Relaxed structures from a DFT study of a free-standing 0.61 nm thick (111) film of CoSi2 (Fm-3m); 6 atomic layers, both faces Si-terminated and cut 0.77 Å above the next Co layer, with 8.2 Cl atoms/nm² adsorbed in an ordered layer on the top face

They can include metastable forms, forms that only their symmetry keeps from distorting, and reference structures, such as a clean host or a free molecule. Many lattices were held, and may come from another functional.

A film (1 Cl, 2 Co and 4 Si atoms), relaxed in PBEsol:
7
Lattice="3.757 0 0 1.8785 3.2536 0 0 0 19.6" pbc="T T F"
Si 1.783 3.01 7.448
Co 3.661 1.925 8.14
Si 1.784 0.84 8.884
Si 3.666 1.92 10.38
Co 1.743 0.861 11.235
Si 1.759 3.02 11.687
Cl 2.543 0.403 13.433

A film (1 Cl, 2 Co and 4 Si atoms), relaxed in PBEsol:
7
Lattice="3.757 0 0 1.8785 3.2536 0 0 0 19.6" pbc="T T F"
Si 3.708 0.024 7.61
Co 3.708 2.193 8.304
Si 1.828 1.108 9.047
Si 3.702 2.189 10.543
Co 1.868 1.13 11.398
Si 3.729 0.036 11.852
Cl 1.069 0.669 13.597

A film (1 Cl, 2 Co and 4 Si atoms), relaxed in r2SCAN:
7
Lattice="3.757 0 0 1.8785 3.2536 0 0 0 19.6" pbc="T T F"
Si 3.721 0.031 7.625
Co 3.723 2.202 8.308
Si 1.845 1.117 9.036
Si 3.703 2.19 10.549
Co 1.866 1.13 11.385
Si 3.737 0.04 11.835
Cl 1.018 0.639 13.614

A film (1 Cl, 2 Co and 4 Si atoms), relaxed in PBEsol:
7
Lattice="3.757 0 0 1.8785 3.2536 0 0 0 19.6" pbc="T T F"
Si 0.018 0.002 7.665
Co 3.775 2.171 8.339
Si 1.896 1.087 8.998
Si 3.775 2.171 10.62
Co 1.896 1.087 11.252
Si 0.018 0.002 11.866
Cl 0.018 0.002 13.934

A film (1 Cl, 2 Co and 4 Si atoms), relaxed in r2SCAN:
7
Lattice="3.757 0 0 1.8785 3.2536 0 0 0 19.6" pbc="T T F"
Si 0.018 0.002 7.686
Co 3.775 2.171 8.354
Si 1.896 1.087 8.995
Si 3.775 2.171 10.634
Co 1.896 1.087 11.249
Si 0.018 0.002 11.848
Cl 0.018 0.002 13.911
